Relaxed structures from a DFT study of HfF4 adsorbed on W(110), with half a layer of O in threefold hollows (2×1)

They can include metastable forms and reference structures, such as a clean host or a free molecule. Learned potentials proposed many of the starting structures, and made any amorphous part.

A slab (F4HfO8W64), relaxed in r2SCAN+rVV10 with the first 32 atoms held:
77
Lattice="10.9511 0 0 -3.6504 10.3248 0 0 0 29" pbc="T T F"
W 0.913 1.291 5
W 3.65 1.291 5
W 6.388 1.291 5
W 9.126 1.291 5
W 0 3.872 5
W 2.738 3.872 5
W 5.476 3.872 5
W 8.213 3.872 5
W -0.913 6.453 5
W 1.825 6.453 5
W 4.563 6.453 5
W 7.301 6.453 5
W -1.825 9.034 5
W 0.913 9.034 5
W 3.65 9.034 5
W 6.388 9.034 5
W 0 0 7.235
W 2.738 0 7.235
W 5.476 0 7.235
W 8.213 0 7.235
W -0.913 2.581 7.235
W 1.825 2.581 7.235
W 4.563 2.581 7.235
W 7.301 2.581 7.235
W -1.825 5.162 7.235
W 0.913 5.162 7.235
W 3.65 5.162 7.235
W 6.388 5.162 7.235
W -2.738 7.744 7.235
W 0 7.744 7.235
W 2.738 7.744 7.235
W 5.476 7.744 7.235
W 8.201 3.889 9.448
W 0.901 1.299 9.496
W 3.638 1.31 9.475
W 6.373 1.308 9.507
W 9.106 1.299 9.454
W -0.007 3.88 9.496
W 2.732 3.876 9.47
W 5.467 3.885 9.51
W -0.921 6.462 9.496
W 1.812 6.461 9.461
W 4.554 6.465 9.499
W 7.284 6.475 9.451
W -1.836 9.044 9.496
W 0.893 9.039 9.456
W 3.636 9.047 9.506
W 6.363 9.05 9.463
W 5.36 0.036 11.642
W 9.039 5.254 11.649
W 10.83 0.081 11.664
W 1.818 2.539 11.708
W 7.328 2.58 11.668
W 9.932 2.668 11.657
W 0.939 5.133 11.716
W 3.565 5.222 11.661
W 6.414 5.158 11.697
W 0.018 7.71 11.715
W 5.482 7.724 11.719
W 2.64 7.821 11.671
W 8.107 7.825 11.659
W -0.911 10.278 11.702
W 4.562 10.316 11.729
W 4.413 2.615 11.767
O 1.332 0.89 12.847
O 0.422 3.482 12.847
O -0.489 6.064 12.848
O 5.001 6.072 12.849
O -1.413 8.637 12.845
O 6.77 0.938 12.919
O 6.041 3.547 12.935
O 4.068 8.661 12.859
F 4.396 1.973 13.842
F 8.11 2.666 14.565
Hf 6.24 2.246 14.777
F 6.187 0.655 15.796
F 5.675 3.576 15.989

A slab (F4HfO8W64), relaxed in r2SCAN+rVV10 with the first 32 atoms held:
77
Lattice="10.9511 0 0 -3.6504 10.3248 0 0 0 29" pbc="T T F"
W 0.913 1.291 5
W 3.65 1.291 5
W 6.388 1.291 5
W 9.126 1.291 5
W 0 3.872 5
W 2.738 3.872 5
W 5.476 3.872 5
W 8.213 3.872 5
W -0.913 6.453 5
W 1.825 6.453 5
W 4.563 6.453 5
W 7.301 6.453 5
W -1.825 9.034 5
W 0.913 9.034 5
W 3.65 9.034 5
W 6.388 9.034 5
W 0 0 7.235
W 2.738 0 7.235
W 5.476 0 7.235
W 8.213 0 7.235
W -0.913 2.581 7.235
W 1.825 2.581 7.235
W 4.563 2.581 7.235
W 7.301 2.581 7.235
W -1.825 5.162 7.235
W 0.913 5.162 7.235
W 3.65 5.162 7.235
W 6.388 5.162 7.235
W -2.738 7.744 7.235
W 0 7.744 7.235
W 2.738 7.744 7.235
W 5.476 7.744 7.235
W 2.725 3.889 9.448
W 0.897 1.308 9.507
W 3.63 1.299 9.454
W 6.377 1.299 9.497
W 9.113 1.31 9.475
W -0.009 3.884 9.51
W 5.469 3.88 9.496
W 8.208 3.876 9.47
W -0.922 6.465 9.499
W 1.808 6.475 9.451
W 4.555 6.462 9.496
W 7.287 6.461 9.461
W -1.839 9.047 9.506
W 0.887 9.05 9.463
W 3.64 9.044 9.496
W 6.369 9.039 9.456
W 10.835 0.036 11.642
W 3.564 5.255 11.649
W 5.355 0.081 11.664
W 7.294 2.54 11.708
W 1.853 2.581 11.669
W 4.457 2.667 11.657
W 6.414 5.133 11.716
W 0.939 5.158 11.697
W 9.04 5.222 11.661
W 0.006 7.725 11.718
W 5.493 7.71 11.715
W 2.632 7.825 11.659
W 8.115 7.821 11.67
W -0.914 10.316 11.729
W 4.565 10.278 11.702
W 9.888 2.615 11.767
O 6.808 0.891 12.847
O 5.898 3.482 12.847
O -0.475 6.072 12.849
O 4.986 6.064 12.848
O 4.063 8.637 12.846
O 1.293 0.937 12.918
O 0.564 3.548 12.932
O -1.408 8.661 12.859
F 9.872 1.974 13.845
F 2.637 2.666 14.546
Hf 0.767 2.248 14.774
F 0.717 0.663 15.801
F 0.213 3.589 15.98

A slab (F4HfO8W64), relaxed in r2SCAN+rVV10 with the first 32 atoms held:
77
Lattice="10.9511 0 0 -3.6504 10.3248 0 0 0 29" pbc="T T F"
W 0.913 1.291 5
W 3.65 1.291 5
W 6.388 1.291 5
W 9.126 1.291 5
W 0 3.872 5
W 2.738 3.872 5
W 5.476 3.872 5
W 8.213 3.872 5
W -0.913 6.453 5
W 1.825 6.453 5
W 4.563 6.453 5
W 7.301 6.453 5
W -1.825 9.034 5
W 0.913 9.034 5
W 3.65 9.034 5
W 6.388 9.034 5
W 0 0 7.235
W 2.738 0 7.235
W 5.476 0 7.235
W 8.213 0 7.235
W -0.913 2.581 7.235
W 1.825 2.581 7.235
W 4.563 2.581 7.235
W 7.301 2.581 7.235
W -1.825 5.162 7.235
W 0.913 5.162 7.235
W 3.65 5.162 7.235
W 6.388 5.162 7.235
W -2.738 7.744 7.235
W 0 7.744 7.235
W 2.738 7.744 7.235
W 5.476 7.744 7.235
W 7.288 6.47 9.448
W 0.902 1.3 9.496
W 3.631 1.295 9.456
W 6.374 1.303 9.506
W 9.101 1.306 9.463
W -0.011 3.881 9.497
W 2.725 3.892 9.475
W 5.46 3.89 9.507
W 8.193 3.88 9.454
W -0.919 6.461 9.496
W 1.82 6.458 9.47
W 4.554 6.466 9.51
W -1.833 9.044 9.496
W 0.899 9.043 9.461
W 3.641 9.046 9.5
W 6.371 9.056 9.451
W 4.447 2.617 11.642
W 8.127 7.836 11.649
W 5.377 0.077 11.67
W 10.845 0.082 11.659
W 1.827 2.534 11.703
W 7.299 2.572 11.729
W 9.918 2.662 11.664
W 0.906 5.121 11.708
W 6.417 5.162 11.668
W 9.02 5.249 11.657
W 0.026 7.715 11.716
W 5.502 7.74 11.697
W 2.652 7.804 11.661
W -0.895 10.291 11.715
W 4.569 10.306 11.719
W 3.5 5.196 11.766
O 1.325 0.894 12.846
O 0.419 3.472 12.847
O -0.491 6.063 12.847
O -1.402 8.646 12.848
O 4.088 8.653 12.849
O 6.806 0.917 12.859
O 5.856 3.519 12.917
O 5.127 6.129 12.931
F 3.483 4.557 13.846
F 7.2 5.248 14.541
Hf 5.329 4.832 14.772
F 5.284 3.247 15.8
F 4.777 6.174 15.978

A slab (F4HfO8W64), relaxed in r2SCAN+rVV10 with the first 32 atoms held:
77
Lattice="10.9511 0 0 -3.6504 10.3248 0 0 0 29" pbc="T T F"
W 0.913 1.291 5
W 3.65 1.291 5
W 6.388 1.291 5
W 9.126 1.291 5
W 0 3.872 5
W 2.738 3.872 5
W 5.476 3.872 5
W 8.213 3.872 5
W -0.913 6.453 5
W 1.825 6.453 5
W 4.563 6.453 5
W 7.301 6.453 5
W -1.825 9.034 5
W 0.913 9.034 5
W 3.65 9.034 5
W 6.388 9.034 5
W 0 0 7.235
W 2.738 0 7.235
W 5.476 0 7.235
W 8.213 0 7.235
W -0.913 2.581 7.235
W 1.825 2.581 7.235
W 4.563 2.581 7.235
W 7.301 2.581 7.235
W -1.825 5.162 7.235
W 0.913 5.162 7.235
W 3.65 5.162 7.235
W 6.388 5.162 7.235
W -2.738 7.744 7.235
W 0 7.744 7.235
W 2.738 7.744 7.235
W 5.476 7.744 7.235
W 6.376 9.051 9.448
W 0.905 1.3 9.497
W 3.637 1.299 9.461
W 6.379 1.302 9.499
W 9.109 1.312 9.451
W -0.011 3.881 9.496
W 2.718 3.876 9.456
W 5.461 3.885 9.506
W 8.188 3.887 9.463
W -0.924 6.462 9.496
W 1.812 6.473 9.475
W 4.548 6.471 9.507
W 7.281 6.461 9.454
W -1.832 9.043 9.496
W 0.907 9.039 9.47
W 3.642 9.047 9.51
W 10.865 0.092 11.649
W 3.535 5.199 11.642
W 5.39 0.06 11.661
W 1.843 2.548 11.715
W 7.307 2.562 11.719
W 4.465 2.658 11.67
W 9.933 2.663 11.659
W 0.915 5.116 11.702
W 6.387 5.153 11.729
W 9.005 5.243 11.664
W -0.007 7.702 11.708
W 5.503 7.743 11.669
W 8.107 7.83 11.657
W -0.886 10.296 11.716
W 4.59 10.32 11.697
W 2.588 7.777 11.767
O 1.336 0.902 12.848
O 6.826 0.91 12.849
O 0.413 3.475 12.845
O -0.493 6.053 12.847
O -1.403 8.644 12.847
O 5.893 3.499 12.859
O 4.943 6.099 12.918
O 4.214 8.71 12.933
F 2.571 7.138 13.845
F 6.288 7.825 14.546
Hf 4.417 7.41 14.773
F 4.365 5.822 15.797
F 3.866 8.748 15.983

A slab (F4HfO8W64), relaxed in rev-vdW-DF2 with the first 32 atoms held:
77
Lattice="10.9873 0 0 -3.6624 10.3589 0 0 0 29.0957" pbc="T T F"
W 0.916 1.295 5.017
W 3.662 1.295 5.017
W 6.409 1.295 5.017
W 9.156 1.295 5.017
W 0 3.885 5.017
W 2.747 3.885 5.017
W 5.494 3.885 5.017
W 8.24 3.885 5.017
W -0.916 6.474 5.017
W 1.831 6.474 5.017
W 4.578 6.474 5.017
W 7.325 6.474 5.017
W -1.831 9.064 5.017
W 0.916 9.064 5.017
W 3.662 9.064 5.017
W 6.409 9.064 5.017
W 0 0 7.259
W 2.747 0 7.259
W 5.494 0 7.259
W 8.24 0 7.259
W -0.916 2.59 7.259
W 1.831 2.59 7.259
W 4.578 2.59 7.259
W 7.325 2.59 7.259
W -1.831 5.179 7.259
W 0.916 5.179 7.259
W 3.662 5.179 7.259
W 6.409 5.179 7.259
W -2.747 7.77 7.259
W 0 7.77 7.259
W 2.747 7.77 7.259
W 5.494 7.77 7.259
W 0.907 1.304 9.526
W 3.648 1.304 9.49
W 6.399 1.306 9.53
W 9.138 1.318 9.479
W -0.011 3.894 9.525
W 2.726 3.889 9.484
W 5.478 3.897 9.536
W 8.214 3.902 9.492
W -0.928 6.482 9.525
W 1.818 6.496 9.504
W 4.561 6.491 9.533
W 7.303 6.484 9.483
W -1.839 9.072 9.525
W 0.91 9.07 9.498
W 3.651 9.076 9.539
W 6.396 9.084 9.476
W 8.261 0 11.73
W 5.405 0.065 11.7
W 10.896 0.099 11.687
W 1.844 2.561 11.747
W 4.475 2.673 11.709
W 9.961 2.678 11.697
W 0.912 5.138 11.736
W 3.543 5.222 11.677
W 9.03 5.267 11.7
W -0.014 7.732 11.738
W 5.511 7.769 11.695
W 8.126 7.863 11.695
W -0.894 10.334 11.747
W 7.325 2.576 11.751
W 6.402 5.177 11.764
W 2.591 7.81 11.804
O 1.343 0.909 12.892
O 6.85 0.918 12.894
O 0.416 3.491 12.89
O 5.915 3.515 12.905
O -0.496 6.077 12.89
O -1.407 8.677 12.891
O 4.965 6.128 12.963
O 4.236 8.742 12.978
F 2.562 7.171 13.888
F 6.303 7.853 14.703
Hf 4.418 7.443 14.848
F 4.333 5.84 15.867
F 3.823 8.786 16.05

A slab (F4HfO8W64), relaxed in vdW-DF2 with the first 32 atoms held:
77
Lattice="11.2424 0 0 -3.7475 10.5994 0 0 0 29.7714" pbc="T T F"
W 0.937 1.325 5.133
W 3.747 1.325 5.133
W 6.558 1.325 5.133
W 9.369 1.325 5.133
W 0 3.975 5.133
W 2.811 3.975 5.133
W 5.622 3.975 5.133
W 8.431 3.975 5.133
W -0.937 6.625 5.133
W 1.873 6.625 5.133
W 4.684 6.625 5.133
W 7.495 6.625 5.133
W -1.874 9.274 5.133
W 0.937 9.274 5.133
W 3.747 9.274 5.133
W 6.558 9.274 5.133
W 0 0 7.428
W 2.811 0 7.428
W 5.622 0 7.428
W 8.431 0 7.428
W -0.937 2.65 7.428
W 1.873 2.65 7.428
W 4.684 2.65 7.428
W 7.495 2.65 7.428
W -1.874 5.299 7.428
W 0.937 5.299 7.428
W 3.747 5.299 7.428
W 6.558 5.299 7.428
W -2.811 7.95 7.428
W 0 7.95 7.428
W 2.811 7.95 7.428
W 5.622 7.95 7.428
W 3.734 1.335 9.713
W 9.35 1.348 9.702
W 2.789 3.98 9.706
W 8.404 3.992 9.715
W -0.946 6.633 9.748
W 1.861 6.648 9.728
W 7.473 6.634 9.703
W -1.879 9.283 9.749
W 0.931 9.282 9.718
W 6.545 9.296 9.695
W 0.93 1.334 9.751
W 6.551 1.337 9.756
W -0.009 3.985 9.75
W 5.607 3.988 9.761
W 4.67 6.641 9.759
W 3.738 9.287 9.768
W 5.523 0.059 11.977
W 11.142 0.103 11.96
W 1.905 2.609 12.026
W 7.513 2.625 12.031
W 4.569 2.739 11.983
W 10.181 2.737 11.971
W 0.953 5.244 12.014
W 3.617 5.335 11.956
W 6.566 5.29 12.047
W 9.226 5.387 11.973
W 0 7.9 12.014
W 5.66 7.942 11.965
W 8.305 8.044 11.966
W -0.894 10.564 12.026
W 4.725 10.588 12.013
W 2.63 7.995 12.073
O 1.379 0.917 13.171
O 7.01 0.926 13.175
O 0.426 3.558 13.168
O 6.057 3.586 13.186
O -0.506 6.203 13.165
O -1.436 8.865 13.167
O 5.07 6.272 13.252
O 4.371 8.93 13.277
F 2.62 7.363 14.22
F 6.431 7.991 15.101
Hf 4.505 7.616 15.19
F 4.379 5.984 16.217
F 3.911 8.983 16.41
